Relaxed structures from a DFT study of an O vacancy near the interface of amorphous SiO2 on amorphous InGaZnO4

They can include metastable forms and reference structures, such as a clean host or a free molecule. Learned potentials proposed many of the starting structures, and made any amorphous part.

A reaction's end (Ga20H2In20O149Si35Zn20), relaxed in r2SCAN:
246
Lattice="11 0 0 0 11 0 0 0 26.3236" pbc="T T T"
O 6.913 4.559 0.035
Si 9.354 10.096 0.046
O 4.781 10.307 0.028
O 7.659 9.989 0.128
O 9.802 0.568 0.382
O 6.741 1.903 0.409
Zn 0.489 5.806 0.547
O 1.574 7.5 0.512
Zn 8.862 2.148 0.59
O 4.661 3.783 0.558
Ga 6.305 0.161 0.712
O 2.187 2.535 0.711
O 2.136 10.457 0.814
In 5.431 5.824 0.943
O 9.591 6.054 0.978
O 6.688 7.485 1.126
O 10.034 9.057 1.121
In 8.678 7.595 1.894
Ga 0.924 8.754 1.892
Zn 3.01 3.907 1.97
O 9.04 3.28 2.128
In 1.914 1.044 2.185
O 1.08 4.773 2.171
O 6.053 10.798 2.472
O 4.287 5.446 2.668
Zn 4.615 9.413 2.703
Ga 10.68 3.666 2.816
O 2.698 8.494 2.832
O 5.968 2.878 3.131
O 10.934 7.541 3.091
O 0.721 10.281 3.142
O 0.435 2.06 3.269
O 3.518 10.957 3.349
O 3.134 2.545 3.422
Zn 7.839 2.58 3.433
O 8.146 8.576 3.638
Zn 3.65 7.024 3.747
Ga 5.543 4.543 3.778
Zn 7.442 10.338 3.812
O 6.993 5.679 3.873
Zn 0.794 5.96 3.858
In 5.038 1.246 4.027
O 8.536 0.912 4.16
Ga 2.24 9.882 4.15
O 5.109 8.265 4.265
O 10.315 4.626 4.415
In 10.619 0.658 4.6
Zn 6.823 7.459 4.838
In 9.927 8.232 4.807
O 2.378 6.207 4.939
Ga 2.519 2.227 5.152
O 6.223 10.927 5.266
O 1.694 0.577 5.407
O 4.745 4.614 5.424
In 8.361 4.99 5.367
O 7.278 3.196 5.516
O 2.565 9.068 5.72
O 8.558 6.997 5.846
O 10.134 9.996 5.771
O 4.195 1.862 5.927
Zn 5.062 9.39 5.958
O 1.786 3.627 6.109
O 0.169 7.118 6.143
O 10.121 1.943 6.219
Zn 10.844 3.748 6.194
In 7.936 1.267 6.289
Ga 3.105 4.984 6.253
Ga 1.9 7.559 6.518
Ga 5.589 3.538 6.741
O 6.181 7.997 6.928
O 9.468 4.814 7.239
In 2.03 10.551 7.292
O 3.095 6.454 7.414
O 6.146 1.88 7.543
Ga 9.966 6.678 7.515
O 4.213 10.173 7.545
O 6.563 4.927 7.638
Ga 4.543 0.984 7.724
Zn 9.895 9.987 7.705
O 3.919 3.98 7.774
O 7.898 10.685 7.807
Ga 7.43 8.836 7.989
Zn 5.336 6.522 8.065
Zn 10.493 1.808 8.23
O 9.178 8.219 8.246
O 1.591 8.665 8.216
O 8.589 2.231 8.323
O 0.307 0.068 8.397
O 2.793 1.332 8.373
Ga 2.511 3.146 8.597
Ga 7.943 3.997 8.555
O 0.67 3.337 8.85
O 0.324 6.214 8.802
Ga 7.067 1.203 9.2
In 2.244 7.02 9.419
O 4.402 7.525 9.481
O 5.159 0.628 9.625
Ga 10.739 4.732 9.694
O 6.823 8.906 9.728
O 8.889 4.998 9.817
In 4.774 9.54 9.775
O 6.803 3.082 9.854
Zn 0.897 9.638 9.965
O 3.314 3.153 10.358
Zn 5.159 3.85 10.506
O 6.07 5.675 10.714
O 2.84 10.126 10.676
O 7.724 0.53 10.815
In 3.126 1.135 10.846
O 3.12 5.769 10.819
O 10.287 10.309 10.782
In 8.377 9.47 11.006
Ga 7.856 5.77 11.191
O 1.347 8.056 11.166
O 9.746 2.531 11.296
Ga 4.655 6.691 11.346
O 0.334 4.965 11.445
Zn 2.202 4.25 11.566
Ga 10.554 0.924 11.684
In 7.734 2.452 11.713
O 8.754 7.293 11.654
O 1.264 1.611 11.805
O 4.696 8.528 11.963
O 5.683 2.688 12.224
O 7.913 4.467 12.533
In 0.337 6.827 12.522
Zn 10.047 4.015 12.642
In 2.654 9.012 12.689
O 3.578 1.291 12.95
O 7.564 9.408 12.995
O 4.6 5.609 13.101
O 9.896 0.112 13.307
O 5.906 0.256 13.409
Si 5.084 1.669 13.41
Ga 5.657 9.315 13.433
O 2.387 4.197 13.493
O 2.269 6.893 13.511
Zn 8.615 7.811 13.544
O 10.461 8.467 13.503
O 1.351 10.31 13.699
Zn 7.885 0.18 13.755
In 1.795 2.075 13.865
In 6.175 4.287 13.905
Si 3.165 5.58 13.933
O 10.062 5.733 13.863
O 8.166 2.077 14.024
O 10.766 2.751 13.981
Si 10.821 9.955 14.022
O 5.961 7.78 14.379
O 3.958 9.494 14.404
O 5.226 2.619 14.685
Si 9.468 2.505 14.93
H 8.288 7.672 15.183
O 6.954 5.502 15.293
Si 9.94 5.341 15.447
Si 6.878 7.069 15.445
O 3.525 5.601 15.515
O 9.152 3.935 15.613
O 10.32 9.951 15.582
O 2.154 2.098 15.837
Si 4.029 9.801 16.004
O 9.819 1.465 16.111
O 0.444 5.206 16.055
O 5.406 10.653 16.187
H 9.295 6.349 16.282
O 2.746 10.615 16.525
O 7.926 10.738 16.452
Si 9.543 10.949 16.58
O 4.747 3.844 17.024
Si 3.749 5.091 17.031
O 6.633 7.521 16.971
O 4.203 8.534 16.992
Si 2.489 1.138 17.056
Si 6.536 0.185 17.198
O 6.41 1.784 17.371
Si 0.813 5.263 17.619
O 2.335 4.735 17.748
Si 5.244 7.602 17.809
O 3.818 1.565 17.903
Si 5.087 2.56 17.915
O 4.498 6.192 17.946
O 1.279 1.119 18.133
O 0.727 6.808 18.145
O 10.035 10.714 18.088
O 10.743 4.398 18.483
O 6.422 10.559 18.687
Si 10.985 0.695 18.972
O 10.069 1.982 19.335
O 5.721 8.128 19.273
O 5.416 3.042 19.433
O 2.649 8.031 19.532
Si 1.21 7.281 19.608
Si 10.402 3.491 19.778
Si 5.835 9.641 19.874
O 0.185 8.311 20.331
O 4.3 9.958 20.31
O 0.423 10.942 20.319
O 3.166 3.948 20.46
O 1.371 5.954 20.51
O 0.705 3.429 20.725
Si 4.748 3.802 20.675
O 9.173 4.088 20.676
Si 3.341 8.757 20.814
O 5.309 5.316 20.851
Si 1.812 4.521 21.093
Si 0.618 9.622 21.207
O 6.695 9.813 21.222
O 4.09 7.616 21.694
O 2.158 9.431 21.678
O 4.999 2.979 22.04
Si 5.052 6.371 22.047
Si 8.857 3.941 22.259
O 6.51 6.941 22.393
O 7.58 2.993 22.508
O 10.789 9.777 22.561
O 1.946 4.734 22.683
O 8.915 8.008 22.828
Si 6.747 10.351 22.77
O 6.084 0.818 22.931
Si 6.15 2.418 23.015
O 10.19 3.407 22.997
O 8.557 5.381 22.998
O 8.332 10.58 23.062
Si 7.873 6.85 23.209
O 4.408 5.554 23.318
Si 9.446 9.457 23.352
O 6.094 9.322 23.806
Si 2.955 5.064 23.887
O 5.834 2.923 24.524
Si 10.593 3.436 24.569
O 2.399 6.348 24.724
O 0.765 2.353 24.812
O 3.003 3.695 24.768
O 7.595 6.898 24.816
O 9.755 9.451 24.932
O 3.016 0.931 25.117
O 2.848 9.096 25.073
O 10.928 4.93 25.155
O 9.155 3.17 25.315
Si 2.274 2.378 25.419
In 8.728 5.26 25.646
In 6.211 8.452 25.624
Si 2.778 7.585 25.706
Si 3.178 10.485 25.889
Si 5.975 3.232 26.106
O 4.331 7.297 26.191

A reaction's end (Ga20H2In20O149Si35Zn20), relaxed in HSE06:
246
Lattice="11 0 0 0 11 0 0 0 26.3236" pbc="T T T"
Si 9.316 10.094 0.093
O 7.628 9.977 0.182
O 9.758 0.564 0.414
O 6.718 1.909 0.402
O 1.556 7.507 0.52
Zn 8.841 2.165 0.579
O 4.652 3.77 0.551
Zn 0.435 5.815 0.58
Ga 6.275 0.169 0.712
O 2.171 2.52 0.714
O 2.169 10.48 0.81
In 5.392 5.808 0.907
O 9.529 6.058 0.983
O 6.655 7.457 1.094
O 10.002 9.054 1.16
In 8.619 7.612 1.861
Ga 0.918 8.72 1.925
Zn 2.986 3.886 1.975
In 1.9 1.021 2.192
O 9.037 3.23 2.174
O 1.036 4.74 2.187
O 6.026 10.784 2.469
O 4.302 5.415 2.664
Zn 4.592 9.396 2.736
Ga 10.673 3.614 2.858
O 2.702 8.472 2.85
O 10.96 7.49 3.097
O 0.739 10.266 3.108
O 5.972 2.836 3.19
O 0.427 2.011 3.304
O 3.106 2.542 3.439
O 3.494 10.944 3.361
Zn 7.84 2.505 3.463
O 8.156 8.565 3.633
Ga 5.523 4.507 3.792
Zn 3.642 6.994 3.755
Zn 7.396 10.31 3.842
O 6.99 5.603 3.908
Zn 0.788 5.905 3.896
In 5.019 1.204 4.019
O 8.538 0.849 4.234
Ga 2.216 9.864 4.168
O 5.121 8.216 4.268
O 10.336 4.532 4.49
In 10.62 0.621 4.64
Zn 6.823 7.402 4.816
In 9.929 8.16 4.783
O 2.396 6.141 4.946
Ga 2.533 2.207 5.17
O 6.151 10.889 5.262
O 1.717 0.561 5.395
In 8.386 4.957 5.373
O 4.733 4.576 5.457
O 7.283 3.171 5.587
O 2.601 9.015 5.717
O 10.542 9.84 5.707
O 8.545 6.97 5.802
O 4.231 1.883 5.901
Zn 5.051 9.317 5.981
O 0.163 7.014 6.127
O 10.097 1.864 6.301
O 1.839 3.561 6.257
Zn 10.846 3.662 6.31
Ga 3.125 4.975 6.298
In 7.917 1.257 6.351
Ga 1.872 7.527 6.524
Ga 5.627 3.525 6.735
O 6.205 7.957 6.976
O 9.433 4.797 7.273
In 1.975 10.485 7.257
O 8.17 10.51 7.434
O 2.97 6.378 7.459
Ga 10.022 6.613 7.549
Ga 4.475 0.98 7.641
O 6.108 1.837 7.592
Zn 10.033 9.822 7.585
O 4.227 10.157 7.562
O 6.571 4.91 7.669
O 3.967 3.886 7.905
Ga 7.519 8.85 7.881
O 2.716 1.263 8.171
O 1.566 8.621 8.194
Zn 10.348 1.66 8.331
O 9.207 8.121 8.251
O 8.466 2.234 8.43
Zn 5.687 6.63 8.39
Ga 2.37 3.017 8.478
O 0.293 10.978 8.452
Ga 7.95 4.032 8.587
O 0.542 3.249 8.784
O 0.355 6.141 8.829
Ga 6.779 1.499 9.383
In 2.274 6.978 9.415
O 4.336 7.643 9.513
O 6.838 9.138 9.586
O 5.005 0.723 9.67
Ga 10.77 4.662 9.719
In 4.743 9.626 9.695
Zn 4.799 4.085 9.826
O 6.597 3.31 9.919
O 8.935 4.883 9.915
Zn 0.905 9.651 10.013
O 3.097 3.013 10.27
O 6.29 6.138 10.409
O 3.466 5.556 10.576
O 7.656 0.74 10.801
O 2.867 10.116 10.763
In 8.339 9.725 10.87
O 10.297 10.38 10.876
In 3.163 1.117 11.031
O 1.376 7.999 11.117
Ga 7.93 5.845 11.194
Ga 4.777 6.727 11.304
O 0.483 4.97 11.406
O 9.77 2.535 11.487
Zn 2.33 4.277 11.538
O 8.997 7.282 11.607
In 7.732 2.643 11.798
Ga 10.587 0.922 11.887
O 1.296 1.571 12.019
O 4.784 8.458 12.086
O 5.728 2.48 12.365
In 0.138 6.906 12.403
O 7.6 4.623 12.537
Zn 10.424 3.929 12.716
In 2.73 8.907 12.733
O 7.576 9.502 12.787
O 3.622 1.12 13.092
O 4.587 5.707 13.052
O 2.202 6.85 13.39
Zn 8.537 7.913 13.431
O 9.957 0.045 13.455
O 2.484 4.171 13.47
Ga 5.82 9.155 13.544
Si 5.134 1.521 13.564
O 5.957 0.121 13.68
O 10.032 5.614 13.726
O 10.388 8.38 13.738
Zn 7.93 0.204 13.804
O 1.391 10.076 13.782
In 5.968 4.209 13.869
Si 3.151 5.623 13.887
In 1.913 2.086 14.006
O 8.26 2.104 14.023
O 10.872 2.755 14.181
Si 10.856 9.867 14.181
O 6.907 7.743 14.481
O 4.166 9.175 14.522
O 5.132 2.539 14.789
Si 9.483 2.57 15.011
Si 9.485 5.557 15.281
O 6.395 5.282 15.483
O 3.479 5.662 15.463
O 9.062 4.017 15.599
Si 7.256 6.598 15.639
O 10.387 10.016 15.742
O 2.11 1.885 15.963
Si 4.147 9.655 16.086
O 9.776 1.549 16.225
O 10.792 5.87 16.198
O 5.41 10.639 16.269
O 7.918 10.818 16.454
O 2.809 10.41 16.554
Si 9.528 0.019 16.669
Si 3.579 5.154 17
O 4.432 8.411 17.049
Si 2.499 0.906 17.145
O 4.291 3.726 17.084
O 6.845 7.241 17.082
Si 6.533 0.224 17.243
O 6.306 1.817 17.406
O 2.034 5.088 17.52
Si 0.501 5.612 17.613
Si 5.421 7.424 17.847
Si 4.932 2.529 17.933
O 4.509 6.094 17.948
O 3.8 1.379 18.005
O 1.303 0.825 18.227
O 9.917 10.768 18.205
O 0.519 7.07 18.318
O 10.603 4.587 18.494
O 6.512 10.537 18.706
Si 10.944 0.697 19.055
O 10.148 2.089 19.244
O 5.842 8.054 19.291
O 5.33 3.102 19.402
O 2.601 8.133 19.588
Si 10.364 3.595 19.742
H 8.398 6.78 19.72
Si 1.157 7.417 19.738
Si 5.923 9.582 19.862
H 8.876 7.301 19.953
O 4.392 9.936 20.271
O 3.122 4.029 20.444
O 0.268 0.057 20.493
O 0.194 8.428 20.547
O 1.363 6.058 20.568
O 0.658 3.552 20.694
Si 4.703 3.854 20.664
O 9.112 4.081 20.67
Si 3.359 8.842 20.834
O 5.276 5.359 20.866
Si 1.78 4.606 21.098
O 6.759 9.773 21.223
Si 0.648 9.759 21.358
O 4.067 7.669 21.716
O 2.232 9.632 21.686
O 4.971 3.005 22.01
Si 5.026 6.416 22.06
Si 8.828 3.971 22.256
O 6.487 6.969 22.416
O 7.543 3.049 22.533
O 1.922 4.75 22.692
Si 6.795 10.369 22.744
O 6.107 0.831 22.84
O 8.924 8.054 22.829
O 10.883 9.825 22.758
Si 6.118 2.427 22.98
O 10.156 3.434 22.999
O 8.556 5.427 22.968
O 8.377 10.619 23.048
Si 7.876 6.893 23.192
O 4.372 5.589 23.321
Si 9.462 9.486 23.399
O 6.151 9.373 23.816
Si 2.925 5.088 23.893
O 5.777 2.867 24.506
Si 10.567 3.47 24.567
O 2.37 6.37 24.729
O 0.738 2.39 24.821
O 2.969 3.725 24.782
O 7.604 6.926 24.8
O 9.681 9.431 24.987
O 2.983 0.95 25.093
O 2.829 9.109 25.071
O 10.887 4.962 25.159
O 9.139 3.201 25.323
Si 2.249 2.394 25.419
In 8.698 5.286 25.631
In 6.203 8.462 25.608
Si 2.754 7.603 25.709
Si 3.172 10.508 25.868
Si 5.949 3.221 26.073
O 4.308 7.306 26.184
O 6.868 4.566 26.283
O 4.779 10.333 26.299

A reaction's end (Ga20H2In20O149Si35Zn20), relaxed in HSE06:
246
Lattice="11 0 0 0 11 0 0 0 26.3236" pbc="T T T"
O 7.592 9.946 0.135
Si 9.286 10.063 0.074
O 4.712 10.301 0.058
O 9.711 0.536 0.403
O 6.685 1.884 0.4
O 1.535 7.472 0.515
Zn 8.817 2.143 0.598
O 4.615 3.75 0.564
Zn 0.416 5.791 0.588
Ga 6.257 0.141 0.7
O 2.139 2.471 0.712
O 2.076 10.413 0.799
In 5.377 5.787 0.923
O 9.51 6.035 0.996
O 6.626 7.448 1.125
O 9.968 9.031 1.148
In 8.604 7.59 1.876
Ga 0.936 8.72 1.894
Zn 2.994 3.852 1.961
In 1.902 0.984 2.187
O 9.055 3.222 2.176
O 1.059 4.723 2.177
O 6.069 10.768 2.464
O 4.328 5.394 2.683
Zn 4.629 9.368 2.698
O 2.726 8.45 2.823
Ga 10.698 3.599 2.853
O 10.985 7.475 3.069
O 0.747 10.235 3.116
O 6.008 2.836 3.179
O 0.439 1.991 3.287
O 3.519 10.918 3.306
O 3.134 2.506 3.405
Zn 7.87 2.493 3.476
Zn 3.675 6.986 3.744
O 8.178 8.544 3.658
Ga 5.574 4.505 3.795
Zn 7.422 10.295 3.85
O 7.039 5.611 3.918
Zn 0.829 5.902 3.889
In 5.045 1.186 3.974
Ga 2.253 9.836 4.138
O 8.568 0.833 4.236
O 5.156 8.202 4.237
O 10.381 4.523 4.483
In 10.654 0.609 4.637
In 9.985 8.171 4.755
O 2.438 6.138 4.941
Zn 6.855 7.387 4.853
Ga 2.578 2.193 5.145
O 6.162 10.878 5.244
O 1.763 0.544 5.355
In 8.448 4.947 5.359
O 4.789 4.587 5.457
O 7.33 3.178 5.573
O 2.651 9.003 5.694
O 10.585 9.835 5.713
O 8.635 6.955 5.825
O 4.283 1.879 5.856
Zn 5.065 9.299 5.935
O 0.223 7.034 6.092
O 1.889 3.564 6.186
In 7.966 1.266 6.344
O 10.144 1.858 6.284
Zn 10.911 3.647 6.314
Ga 3.166 4.961 6.282
Ga 1.929 7.517 6.519
Ga 5.673 3.53 6.729
O 6.252 7.924 6.916
In 2.006 10.478 7.217
O 9.486 4.788 7.276
O 3.029 6.365 7.45
O 8.2 10.502 7.4
Ga 10.038 6.639 7.479
O 4.28 10.134 7.528
Ga 4.531 0.958 7.579
O 6.149 1.843 7.569
Zn 10.063 9.829 7.586
O 6.618 4.907 7.68
Ga 7.55 8.839 7.824
O 4.01 3.873 7.89
O 2.772 1.245 8.085
O 9.237 8.13 8.249
O 1.665 8.623 8.195
Zn 10.393 1.648 8.322
O 8.511 2.218 8.39
Zn 5.753 6.623 8.395
O 0.342 10.973 8.434
Ga 2.445 2.97 8.485
Ga 8.009 4.016 8.572
O 0.612 3.242 8.681
O 0.398 6.183 8.751
Ga 6.812 1.49 9.362
In 2.354 6.94 9.404
O 4.413 7.621 9.518
O 6.862 9.101 9.525
O 5.053 0.702 9.618
Ga 10.841 4.675 9.583
In 4.77 9.615 9.643
Zn 4.879 4.068 9.809
O 6.671 3.303 9.91
O 9.012 4.806 9.923
Zn 1.005 9.618 9.973
O 3.192 2.956 10.25
O 6.389 6.139 10.446
O 3.606 5.531 10.579
O 7.729 0.702 10.727
In 8.384 9.717 10.766
O 2.95 10.121 10.79
O 10.373 10.272 10.837
In 3.357 1.107 11.123
O 1.458 7.957 11.086
O 0.652 4.901 11.217
Ga 8.004 5.739 11.212
Ga 4.874 6.722 11.335
O 9.822 2.369 11.408
Zn 2.47 4.251 11.5
O 9.108 7.099 11.698
In 7.772 2.584 11.801
Ga 10.694 0.795 11.87
O 1.392 1.52 12.014
O 4.797 8.428 12.143
O 5.745 2.186 12.167
In 0.22 6.811 12.32
Zn 10.763 3.648 12.485
O 7.648 4.55 12.592
O 7.555 9.432 12.641
In 2.75 8.861 12.741
O 4.711 5.689 13.133
O 3.703 1.095 13.234
O 2.299 6.794 13.337
O 2.591 4.12 13.419
Zn 8.526 7.893 13.409
O 9.97 10.897 13.387
Zn 7.977 0.091 13.622
Si 5.262 1.518 13.552
O 10.667 5.241 13.601
Ga 5.785 9.178 13.596
O 10.42 8.234 13.729
O 6.018 0.082 13.833
O 1.375 9.981 13.801
O 8.284 1.979 13.912
Si 3.223 5.573 13.875
In 2.002 2.061 14.029
O 10.921 2.475 14.076
In 6.19 4.413 14.103
Si 10.838 9.735 14.172
O 6.876 7.896 14.502
O 4.101 9.187 14.583
O 5.388 2.644 14.685
H 8.858 6.311 14.754
Si 9.522 2.402 14.884
Si 9.888 5.306 15.002
O 9.183 3.907 15.391
O 3.459 5.609 15.474
O 6.683 5.517 15.688
O 10.258 9.898 15.7
Si 7.021 7.051 15.92
O 2.163 2.316 15.997
Si 3.925 9.786 16.097
O 9.69 1.429 16.156
O 10.866 5.761 16.185
O 2.697 10.811 16.282
O 5.303 10.557 16.425
H 8.353 7.313 16.485
O 7.843 10.705 16.647
Si 9.456 10.915 16.67
Si 3.488 5.111 17.014
O 6.037 7.745 16.963
Si 2.451 1.205 17.095
O 4.463 3.841 17.111
O 3.697 8.667 17.245
Si 6.447 0.173 17.35
O 6.279 1.787 17.434
O 1.969 4.854 17.525
Si 0.49 5.497 17.636
Si 4.778 7.682 17.937
O 3.747 1.527 18.027
Si 4.967 2.585 17.977
O 4.123 6.221 18.009
O 1.229 1.058 18.133
O 9.985 10.716 18.172
O 0.579 6.967 18.313
O 10.518 4.538 18.51
O 6.326 10.604 18.863
Si 10.94 0.72 19.008
O 10.042 2.037 19.292
O 5.406 8.172 19.364
O 5.349 3.131 19.456
O 2.541 8.117 19.725
Si 10.288 3.55 19.766
Si 1.103 7.371 19.77
Si 5.686 9.656 19.989
O 0.387 0.025 20.384
O 3.068 3.999 20.429
O 0.086 8.393 20.503
O 4.197 10.044 20.522
O 1.278 6.018 20.62
O 0.602 3.506 20.693
Si 4.649 3.871 20.69
O 9.051 4.064 20.694
O 5.17 5.394 20.889
Si 3.239 8.836 21.006
Si 1.726 4.557 21.107
Si 0.532 9.73 21.319
O 6.608 9.726 21.305
O 3.985 7.672 21.863
O 2.047 9.516 21.852
O 4.911 3.028 22.04
Si 4.955 6.41 22.124
Si 8.767 3.931 22.278
O 7.488 2.995 22.543
O 6.427 6.946 22.457
O 10.646 9.928 22.625
O 1.898 4.682 22.7
O 8.843 8.03 22.837
Si 6.618 10.341 22.819
O 5.965 0.82 22.873
Si 6.046 2.415 23.001
O 10.104 3.4 23.008
O 8.492 5.387 22.989
Si 7.82 6.854 23.219
O 8.184 10.575 23.174
O 4.34 5.538 23.369
Si 9.335 9.48 23.399
Si 2.887 5.027 23.911
O 5.935 9.356 23.875
O 5.734 2.872 24.524
Si 10.523 3.431 24.576
O 2.327 6.312 24.739
O 0.69 2.345 24.823
O 2.931 3.662 24.791
O 7.566 6.898 24.828
O 9.682 9.412 24.966
O 2.933 0.889 25.102
O 2.81 9.057 25.073
O 10.851 4.921 25.168
O 9.094 3.17 25.331
Si 2.202 2.335 25.421
In 6.154 8.42 25.634
In 8.672 5.253 25.655
Si 2.729 7.551 25.705
Si 3.12 10.452 25.884
Si 5.914 3.201 26.093
O 4.281 7.252 26.182
O 6.842 4.539 26.315
